Relaxed structures from a DFT study of Al(C2H5)2(acac) adsorbed on Al-terminated θ-CuAl2(001)

They can include metastable forms and reference structures, such as a clean host or a free molecule. Learned potentials proposed many of the starting structures, and made any amorphous part.

A slab (Al81C9Cu30H17O2), relaxed in rev-vdW-DF2 with the first 60 atoms held:
139
Lattice="13.5152 0 0 0 13.5152 0 0 0 27.5" pbc="T T F"
Al 2.275 0.068 6
Al 5.474 0.428 6
Al 13.447 2.275 6
Al 3.131 2.635 6
Al 7.681 2.771 6
Al 10.88 3.131 6
Al 5.338 4.978 6
Al 8.537 5.338 6
Al 13.087 5.474 6
Al 2.771 5.834 6
Al 10.744 7.681 6
Al 0.428 8.041 6
Al 4.978 8.177 6
Al 8.177 8.537 6
Al 2.635 10.384 6
Al 5.834 10.744 6
Al 10.384 10.88 6
Al 0.068 11.24 6
Al 8.041 13.087 6
Al 11.24 13.447 6
Cu 0 0 7.218
Cu 9.461 1.352 7.218
Cu 5.406 2.703 7.218
Cu 1.352 4.055 7.218
Cu 10.812 5.406 7.218
Cu 6.758 6.758 7.218
Cu 2.703 8.109 7.218
Cu 12.164 9.461 7.218
Cu 8.109 10.812 7.218
Cu 4.055 12.164 7.218
Al 3.987 0.924 8.435
Al 7.186 1.284 8.435
Al 11.736 1.419 8.435
Al 1.419 1.779 8.435
Al 9.393 3.627 8.435
Al 12.591 3.987 8.435
Al 3.627 4.122 8.435
Al 6.826 4.482 8.435
Al 1.284 6.33 8.435
Al 4.482 6.69 8.435
Al 9.033 6.826 8.435
Al 12.232 7.186 8.435
Al 6.69 9.033 8.435
Al 9.889 9.393 8.435
Al 0.924 9.529 8.435
Al 4.122 9.889 8.435
Al 12.096 11.736 8.435
Al 1.779 12.096 8.435
Al 6.33 12.232 8.435
Al 9.529 12.591 8.435
Cu 0 0 9.653
Cu 9.461 1.352 9.653
Cu 5.406 2.703 9.653
Cu 1.352 4.055 9.653
Cu 10.812 5.406 9.653
Cu 6.758 6.758 9.653
Cu 2.703 8.109 9.653
Cu 12.164 9.461 9.653
Cu 8.109 10.812 9.653
Cu 4.055 12.164 9.653
Al 2.276 0.077 10.82
Al 5.507 0.415 10.796
Al 13.428 2.285 10.8
Al 3.121 2.619 10.763
Al 7.699 2.781 10.8
Al 10.902 3.122 10.789
Al 8.542 5.322 10.805
Al 13.118 5.503 10.806
Al 10.743 7.684 10.837
Al 0.43 8.021 10.78
Al 4.985 8.187 10.795
Al 8.195 8.52 10.806
Al 2.608 10.39 10.806
Al 5.829 10.72 10.815
Al 10.388 10.889 10.817
Al 0.078 11.229 10.814
Al 8.033 13.086 10.813
Al 11.237 13.428 10.816
Al 5.272 4.981 10.865
Al 2.76 5.834 10.901
Cu 9.469 1.338 12.114
Cu 5.416 2.702 12.114
Cu 1.359 4.091 12.144
Cu 10.842 5.434 12.124
Cu 6.731 6.721 12.139
Cu 2.695 8.123 12.084
Cu 12.153 9.453 12.122
Cu 8.102 10.804 12.126
Cu 4.044 12.147 12.131
Cu 0.001 13.506 12.132
Al 3.941 0.897 13.039
Al 7.01 4.413 13.017
Al 12.443 7.147 13.03
Al 7.194 1.248 13.086
Al 11.752 1.474 13.077
Al 1.404 1.765 13.082
Al 9.492 3.603 13.129
Al 12.578 3.953 13.065
Al 4.44 6.672 13.051
Al 9.033 6.854 13.092
Al 6.657 9.02 13.085
Al 9.861 9.333 13.086
Al 0.906 9.492 13.113
Al 4.171 9.854 13.068
Al 12.057 11.73 13.094
Al 1.74 11.984 13.084
Al 6.341 12.282 13.085
Al 9.574 12.568 13.084
Al 3.475 3.63 13.315
Al 1.417 6.359 13.325
C 3.755 6.017 14.916
H 5.11 4.282 15.047
O 2.27 6.2 14.967
C 4.046 4.546 15.172
H 13.057 4.577 15.192
H 11.896 6.8 15.773
H 4.129 7.961 15.838
H 5.505 6.832 15.886
C 4.408 6.905 15.977
H 4.848 2.201 16.104
C 13.085 5.007 16.222
C 3.462 3.861 16.276
H 10.913 5.409 16.267
C 11.875 5.92 16.442
H 1.869 8.851 16.395
Al 1.378 5.763 16.552
H 3.22 1.784 16.735
C 4.016 2.544 16.733
H 0.149 8.582 16.706
H 12.997 4.114 16.872
O 2.436 4.294 16.921
H 4.137 6.603 17.003
C 1.143 8.596 17.186
H 11.857 6.312 17.472
H 4.366 2.651 17.772
C 1.476 7.245 17.852
H 1.139 9.436 17.901
H 2.454 7.314 18.358
H 0.745 7.05 18.658

A slab (Al81C9Cu30H17O2), relaxed in rev-vdW-DF2 with the first 60 atoms held:
139
Lattice="13.5152 0 0 0 13.5152 0 0 0 27.5" pbc="T T F"
Al 2.275 0.068 6
Al 5.474 0.428 6
Al 13.447 2.275 6
Al 3.131 2.635 6
Al 7.681 2.771 6
Al 10.88 3.131 6
Al 5.338 4.978 6
Al 8.537 5.338 6
Al 13.087 5.474 6
Al 2.771 5.834 6
Al 10.744 7.681 6
Al 0.428 8.041 6
Al 4.978 8.177 6
Al 8.177 8.537 6
Al 2.635 10.384 6
Al 5.834 10.744 6
Al 10.384 10.88 6
Al 0.068 11.24 6
Al 8.041 13.087 6
Al 11.24 13.447 6
Cu 0 0 7.218
Cu 9.461 1.352 7.218
Cu 5.406 2.703 7.218
Cu 1.352 4.055 7.218
Cu 10.812 5.406 7.218
Cu 6.758 6.758 7.218
Cu 2.703 8.109 7.218
Cu 12.164 9.461 7.218
Cu 8.109 10.812 7.218
Cu 4.055 12.164 7.218
Al 3.987 0.924 8.435
Al 7.186 1.284 8.435
Al 11.736 1.419 8.435
Al 1.419 1.779 8.435
Al 9.393 3.627 8.435
Al 12.591 3.987 8.435
Al 3.627 4.122 8.435
Al 6.826 4.482 8.435
Al 1.284 6.33 8.435
Al 4.482 6.69 8.435
Al 9.033 6.826 8.435
Al 12.232 7.186 8.435
Al 6.69 9.033 8.435
Al 9.889 9.393 8.435
Al 0.924 9.529 8.435
Al 4.122 9.889 8.435
Al 12.096 11.736 8.435
Al 1.779 12.096 8.435
Al 6.33 12.232 8.435
Al 9.529 12.591 8.435
Cu 0 0 9.653
Cu 9.461 1.352 9.653
Cu 5.406 2.703 9.653
Cu 1.352 4.055 9.653
Cu 10.812 5.406 9.653
Cu 6.758 6.758 9.653
Cu 2.703 8.109 9.653
Cu 12.164 9.461 9.653
Cu 8.109 10.812 9.653
Cu 4.055 12.164 9.653
Al 5.485 0.414 10.803
Al 13.429 2.277 10.81
Al 3.118 2.591 10.797
Al 7.697 2.808 10.799
Al 10.902 3.144 10.814
Al 5.317 4.993 10.804
Al 13.091 5.523 10.768
Al 2.777 5.838 10.817
Al 10.745 7.698 10.804
Al 4.98 8.193 10.814
Al 8.212 8.547 10.754
Al 2.608 10.372 10.787
Al 5.828 10.726 10.819
Al 10.383 10.863 10.828
Al 0.083 11.209 10.781
Al 8.029 13.094 10.815
Al 11.241 13.405 10.793
Al 2.265 0.033 10.866
Al 8.547 5.354 10.854
Al 0.409 8.059 10.856
Cu 9.476 1.363 12.123
Cu 5.405 2.703 12.112
Cu 1.353 4.037 12.112
Cu 6.776 6.768 12.132
Cu 12.116 9.439 12.078
Cu 8.131 10.826 12.146
Cu 4.02 12.132 12.147
Cu 0.01 13.484 12.144
Cu 10.809 5.475 12.158
Cu 2.652 8.118 12.158
Al 1.116 6.322 12.986
Al 9.099 7.149 12.973
Al 1.679 11.758 13.026
Al 9.681 12.587 13
Al 3.955 0.927 13.082
Al 7.177 1.248 13.067
Al 11.779 1.499 13.06
Al 1.468 1.758 13.082
Al 9.36 3.649 13.081
Al 12.586 4.022 13.095
Al 3.647 4.177 13.058
Al 6.867 4.467 13.076
Al 4.476 6.668 13.088
Al 6.695 9.047 13.084
Al 4.174 9.842 13.086
Al 12.163 11.666 13.125
Al 6.321 12.281 13.078
Al 12.139 7.247 13.337
Al 0.709 9.264 13.414
Al 9.967 9.637 13.413
H 9.228 6.114 15.111
O 12.21 7.785 15.142
C 13.291 8.807 15.29
O 10.401 9.736 15.287
C 12.745 10.115 15.704
C 11.463 10.581 15.685
H 7.542 7.962 15.777
H 10.238 12.348 15.805
H 1.241 7.325 15.885
C 9.306 6.679 16.061
H 13.487 10.803 16.121
Al 10.71 8.079 16.203
C 0.809 8.262 16.27
H 1.632 8.983 16.402
C 11.006 11.816 16.39
H 7.161 6.393 16.508
C 7.918 7.195 16.478
H 11.843 12.503 16.579
H 9.632 5.901 16.781
H 0.366 8.056 17.259
H 10.551 11.536 17.356
H 7.943 7.661 17.476
C 11.101 8.481 18.104
H 11.941 9.186 18.221
H 10.223 9.013 18.521
H 12.234 6.653 18.579
H 10.507 6.532 18.935
C 11.365 7.222 18.951
H 11.566 7.459 20.008

A slab (Al81C9Cu30H17O2), relaxed in rev-vdW-DF2 with the first 60 atoms held:
139
Lattice="13.5152 0 0 0 13.5152 0 0 0 27.5" pbc="T T F"
Al 2.275 0.068 6
Al 5.474 0.428 6
Al 13.447 2.275 6
Al 3.131 2.635 6
Al 7.681 2.771 6
Al 10.88 3.131 6
Al 5.338 4.978 6
Al 8.537 5.338 6
Al 13.087 5.474 6
Al 2.771 5.834 6
Al 10.744 7.681 6
Al 0.428 8.041 6
Al 4.978 8.177 6
Al 8.177 8.537 6
Al 2.635 10.384 6
Al 5.834 10.744 6
Al 10.384 10.88 6
Al 0.068 11.24 6
Al 8.041 13.087 6
Al 11.24 13.447 6
Cu 0 0 7.218
Cu 9.461 1.352 7.218
Cu 5.406 2.703 7.218
Cu 1.352 4.055 7.218
Cu 10.812 5.406 7.218
Cu 6.758 6.758 7.218
Cu 2.703 8.109 7.218
Cu 12.164 9.461 7.218
Cu 8.109 10.812 7.218
Cu 4.055 12.164 7.218
Al 3.987 0.924 8.435
Al 7.186 1.284 8.435
Al 11.736 1.419 8.435
Al 1.419 1.779 8.435
Al 9.393 3.627 8.435
Al 12.591 3.987 8.435
Al 3.627 4.122 8.435
Al 6.826 4.482 8.435
Al 1.284 6.33 8.435
Al 4.482 6.69 8.435
Al 9.033 6.826 8.435
Al 12.232 7.186 8.435
Al 6.69 9.033 8.435
Al 9.889 9.393 8.435
Al 0.924 9.529 8.435
Al 4.122 9.889 8.435
Al 12.096 11.736 8.435
Al 1.779 12.096 8.435
Al 6.33 12.232 8.435
Al 9.529 12.591 8.435
Cu 0 0 9.653
Cu 9.461 1.352 9.653
Cu 5.406 2.703 9.653
Cu 1.352 4.055 9.653
Cu 10.812 5.406 9.653
Cu 6.758 6.758 9.653
Cu 2.703 8.109 9.653
Cu 12.164 9.461 9.653
Cu 8.109 10.812 9.653
Cu 4.055 12.164 9.653
Al 2.292 0.106 10.798
Al 5.496 0.441 10.813
Al 13.425 2.289 10.805
Al 7.684 2.82 10.769
Al 10.885 3.134 10.816
Al 5.338 4.996 10.807
Al 13.09 5.49 10.815
Al 2.804 5.845 10.754
Al 10.717 7.67 10.787
Al 0.423 8.023 10.821
Al 4.977 8.158 10.829
Al 8.192 8.506 10.782
Al 2.623 10.391 10.816
Al 5.835 10.701 10.793
Al 0.08 11.226 10.803
Al 8.022 13.089 10.811
Al 11.227 13.402 10.796
Al 3.141 2.652 10.855
Al 8.518 5.355 10.856
Al 10.375 10.845 10.866
Cu -0.001 0 12.112
Cu 9.46 1.333 12.112
Cu 1.365 4.064 12.132
Cu 6.712 6.736 12.079
Cu 2.726 8.122 12.147
Cu 12.131 9.43 12.146
Cu 8.119 10.781 12.145
Cu 4.071 12.174 12.123
Cu 5.402 2.776 12.159
Cu 10.762 5.415 12.157
Al 9.227 3.619 12.987
Al 3.683 4.45 12.973
Al 9.79 9.059 13.026
Al 4.277 9.882 12.998
Al 3.959 0.944 13.082
Al 7.177 1.323 13.097
Al 11.753 1.469 13.058
Al 1.466 1.761 13.074
Al 12.58 3.96 13.085
Al 1.29 6.343 13.092
Al 12.283 7.14 13.085
Al 6.759 8.961 13.126
Al 0.916 9.579 13.077
Al 12.065 11.739 13.082
Al 1.772 12.062 13.068
Al 6.372 12.313 13.059
Al 9.578 12.57 13.082
Al 6.738 4.548 13.342
Al 8.826 6.563 13.412
Al 4.563 6.933 13.418
H 4.021 3.415 15.036
O 6.816 5.093 15.147
C 7.898 6.113 15.29
O 5.007 7.042 15.29
C 7.353 7.423 15.695
C 6.071 7.89 15.674
H 4.833 9.648 15.801
H 9.36 4.633 15.898
C 3.982 3.924 16.021
H 2.961 4.347 16.087
H 8.096 8.115 16.104
Al 5.32 5.385 16.214
C 8.927 5.571 16.277
H 9.748 6.293 16.412
C 5.623 9.134 16.371
H 6.459 9.832 16.521
H 3.407 2.033 16.997
H 5.153 2.346 17.007
C 4.165 2.828 17.091
H 8.475 5.37 17.264
H 5.201 8.87 17.356
H 4.091 3.235 18.111
C 5.661 5.823 18.113
H 6.425 6.607 18.25
H 3.925 7.148 18.412
H 6.079 4.924 18.603
H 3.59 5.453 18.773
C 4.365 6.234 18.843
H 4.526 6.429 19.916

A slab (Al81C9Cu30H17O2), relaxed in rev-vdW-DF2 with the first 60 atoms held:
139
Lattice="13.5152 0 0 0 13.5152 0 0 0 27.5" pbc="T T F"
Al 2.275 0.068 6
Al 5.474 0.428 6
Al 13.447 2.275 6
Al 3.131 2.635 6
Al 7.681 2.771 6
Al 10.88 3.131 6
Al 5.338 4.978 6
Al 8.537 5.338 6
Al 13.087 5.474 6
Al 2.771 5.834 6
Al 10.744 7.681 6
Al 0.428 8.041 6
Al 4.978 8.177 6
Al 8.177 8.537 6
Al 2.635 10.384 6
Al 5.834 10.744 6
Al 10.384 10.88 6
Al 0.068 11.24 6
Al 8.041 13.087 6
Al 11.24 13.447 6
Cu 0 0 7.218
Cu 9.461 1.352 7.218
Cu 5.406 2.703 7.218
Cu 1.352 4.055 7.218
Cu 10.812 5.406 7.218
Cu 6.758 6.758 7.218
Cu 2.703 8.109 7.218
Cu 12.164 9.461 7.218
Cu 8.109 10.812 7.218
Cu 4.055 12.164 7.218
Al 3.987 0.924 8.435
Al 7.186 1.284 8.435
Al 11.736 1.419 8.435
Al 1.419 1.779 8.435
Al 9.393 3.627 8.435
Al 12.591 3.987 8.435
Al 3.627 4.122 8.435
Al 6.826 4.482 8.435
Al 1.284 6.33 8.435
Al 4.482 6.69 8.435
Al 9.033 6.826 8.435
Al 12.232 7.186 8.435
Al 6.69 9.033 8.435
Al 9.889 9.393 8.435
Al 0.924 9.529 8.435
Al 4.122 9.889 8.435
Al 12.096 11.736 8.435
Al 1.779 12.096 8.435
Al 6.33 12.232 8.435
Al 9.529 12.591 8.435
Cu 0 0 9.653
Cu 9.461 1.352 9.653
Cu 5.406 2.703 9.653
Cu 1.352 4.055 9.653
Cu 10.812 5.406 9.653
Cu 6.758 6.758 9.653
Cu 2.703 8.109 9.653
Cu 12.164 9.461 9.653
Cu 8.109 10.812 9.653
Cu 4.055 12.164 9.653
Al 2.307 0.082 10.783
Al 3.142 2.607 10.784
Al 7.678 2.777 10.818
Al 10.923 3.118 10.798
Al 5.322 4.978 10.811
Al 8.521 5.318 10.804
Al 13.101 5.486 10.803
Al 2.787 5.826 10.818
Al 10.707 7.697 10.8
Al 0.422 8.03 10.816
Al 4.969 8.214 10.756
Al 2.653 10.382 10.829
Al 5.818 10.747 10.801
Al 10.372 10.902 10.815
Al 0.111 11.24 10.793
Al 7.994 13.09 10.767
Al 11.238 13.429 10.811
Al 5.458 0.407 10.852
Al 13.481 2.265 10.865
Al 8.161 8.547 10.853
Cu 0.032 0.01 12.145
Cu 9.478 1.355 12.113
Cu 1.38 4.021 12.145
Cu 10.811 5.407 12.112
Cu 6.744 6.779 12.13
Cu 12.152 9.476 12.124
Cu 4.075 12.115 12.078
Cu 5.401 2.65 12.155
Cu 2.693 8.133 12.151
Cu 8.04 10.812 12.16
Al 7.191 1.105 12.983
Al 1.754 1.681 13.024
Al 6.36 9.107 12.971
Al 0.929 9.681 13
Al 11.757 1.468 13.082
Al 9.335 3.649 13.058
Al 12.586 3.955 13.081
Al 3.669 4.155 13.089
Al 6.844 4.48 13.087
Al 1.236 6.321 13.078
Al 4.462 6.671 13.07
Al 9.043 6.867 13.077
Al 12.268 7.177 13.067
Al 9.864 9.359 13.082
Al 12.018 11.778 13.059
Al 1.85 12.164 13.129
Al 9.496 12.587 13.094
Al 6.258 12.129 13.347
Al 4.252 0.714 13.404
Al 3.871 9.976 13.429
O 5.714 12.21 15.15
H 7.396 9.297 15.219
O 3.751 10.42 15.304
C 4.7 13.302 15.284
H 5.461 7.587 15.559
C 2.908 11.492 15.676
C 3.386 12.771 15.691
H 1.138 10.272 15.816
H 6.188 1.249 15.871
H 2.7 0.007 16.095
C 6.751 9.28 16.121
Al 5.398 10.732 16.241
C 5.246 0.828 16.256
H 6.981 7.091 16.32
C 6.193 7.863 16.341
H 4.53 1.657 16.371
C 1.668 11.053 16.385
H 0.982 11.894 16.554
H 7.459 9.513 16.943
H 5.441 0.397 17.252
H 5.67 7.776 17.305
H 1.945 10.619 17.362
C 5.014 11.224 18.123
H 4.173 11.932 18.215
H 5.897 11.786 18.485
H 3.911 9.421 18.748
H 5.647 9.347 19.078
C 4.78 10.024 19.061
H 4.597 10.335 20.103
